Relaxed structures: Im-3m Na(110) on Pnma PdSi(101)

7 cells of Na(110) on 3 of PdSi(101), with [3-31] along [1-1-1]; the film is strained by −0.1% and −1.6% in the plane and +0.9% along its normal. The learned potential PET-MAD placed the film on the substrate, for up to three pairs of terminations. DFT then relaxed up to 6 Å on each side of the interface, with the rest of the substrate held and the rest of the film rigid, and the same atoms of each slab alone.

The interface (Na28Pd36Si36), relaxed in r2SCAN+rVV10:
100
Lattice="3.4112 8.3156 0 -10.2335 0 0 0 0 35.84" pbc="T T F"
Pd -7.68 3.896 7.096
Pd -4.269 3.896 7.096
Pd -0.858 3.896 7.096
Pd -5.977 8.047 7.109
Pd -2.566 8.047 7.109
Pd 0.845 8.047 7.109
Si -7.678 1.481 7.172
Si -4.267 1.481 7.172
Si -0.856 1.481 7.172
Si -4.267 6.274 7.71
Si -0.856 6.274 7.71
Si 2.556 6.274 7.71
Si -5.973 4.335 8.644
Si -2.562 4.335 8.644
Si 0.849 4.335 8.644
Si -9.377 0.78 9.231
Si -5.966 0.78 9.231
Si -2.555 0.78 9.231
Pd -7.671 2.489 9.55
Pd -4.26 2.489 9.55
Pd -0.848 2.489 9.55
Pd -5.972 6.646 9.589
Pd -2.561 6.646 9.589
Pd 0.851 6.646 9.589
Pd -7.676 0.103 11.094
Pd -4.265 0.103 11.094
Pd -0.854 0.103 11.094
Pd -5.969 4.231 11.102
Pd -2.558 4.231 11.102
Pd 0.853 4.231 11.102
Si -7.676 5.992 11.344
Si -4.265 5.992 11.344
Si -0.854 5.992 11.344
Si -7.675 2.482 11.928
Si -4.264 2.482 11.928
Si -0.853 2.482 11.928
Si -9.381 0.513 12.801
Si -5.97 0.513 12.801
Si -2.558 0.513 12.801
Si -5.987 5.307 13.416
Si -2.551 5.307 13.414
Si 0.853 5.309 13.416
Pd -4.278 7.066 13.634
Pd -0.854 7.065 13.646
Pd -5.982 2.896 13.653
Pd -2.547 2.893 13.653
Pd 0.856 2.896 13.655
Pd 2.555 7.066 13.654
Pd -9.377 0.512 15.193
Pd -5.985 0.488 15.174
Pd -2.539 0.486 15.184
Pd -7.697 4.677 15.202
Pd -4.258 4.668 15.16
Pd -0.827 4.666 15.193
Si -4.264 2.214 15.443
Si -7.68 2.24 15.495
Si -0.848 2.232 15.491
Si -4.257 7.001 16.088
Si -0.86 7.003 16.107
Si 2.562 7.015 16.142
Si -5.944 5.099 17.033
Si -2.564 5.082 17.05
Si 0.845 5.035 17.155
Si -5.953 1.527 17.485
Si -2.605 1.527 17.483
Si -9.37 1.589 17.533
Pd -4.28 3.279 17.601
Pd -0.958 3.288 17.646
Pd -7.565 3.305 17.652
Pd -5.926 7.495 17.666
Pd -2.573 7.471 17.664
Pd 0.826 7.464 17.675
Na -7.54 5.831 19.514
Na -4.233 5.534 19.561
Na -0.921 6.035 19.594
Na -7.621 0.535 19.816
Na -0.937 0.646 19.78
Na -4.275 1.127 19.876
Na 0.826 3.332 20.032
Na -6.028 2.943 22.634
Na -2.443 3.862 22.595
Na -5.917 6.489 22.804
Na -2.501 7.516 22.817
Na -2.54 0.354 22.963
Na -9.361 1.627 23.046
Na 0.92 5.235 22.957
Na -7.634 0.443 25.753
Na -4.222 1.631 25.753
Na -0.811 2.818 25.753
Na -7.634 4.006 25.753
Na -4.222 5.194 25.753
Na -0.811 6.382 25.753
Na 2.6 7.57 25.753
Na -2.517 0.447 28.736
Na -9.339 1.635 28.736
Na -5.928 2.823 28.736
Na -2.517 4.011 28.736
Na 0.895 5.199 28.736
Na -5.928 6.386 28.736
Na -2.517 7.574 28.736

The strained slab of Im-3m Na(110) alone (Na28), relaxed in r2SCAN+rVV10:
28
Lattice="3.4112 8.3156 0 -10.2335 0 0 0 0 22.4" pbc="T T F"
Na -7.616 0.452 6.725
Na -4.205 1.64 6.725
Na -0.793 2.828 6.725
Na -7.616 4.015 6.725
Na -4.205 5.203 6.725
Na -0.793 6.391 6.725
Na 2.618 7.579 6.725
Na -2.499 0.452 9.71
Na -9.321 1.64 9.71
Na -5.91 2.828 9.71
Na -2.499 4.015 9.71
Na 0.912 5.203 9.71
Na -5.91 6.391 9.71
Na -2.499 7.579 9.71
Na -7.615 0.446 12.692
Na -4.204 1.634 12.692
Na -0.792 2.822 12.692
Na -7.615 4.01 12.692
Na -4.204 5.198 12.692
Na -0.792 6.386 12.692
Na 2.619 7.574 12.692
Na -2.498 0.45 15.675
Na -9.32 1.638 15.675
Na -5.909 2.826 15.675
Na -2.498 4.014 15.675
Na 0.913 5.202 15.675
Na -5.909 6.39 15.675
Na -2.498 7.578 15.675
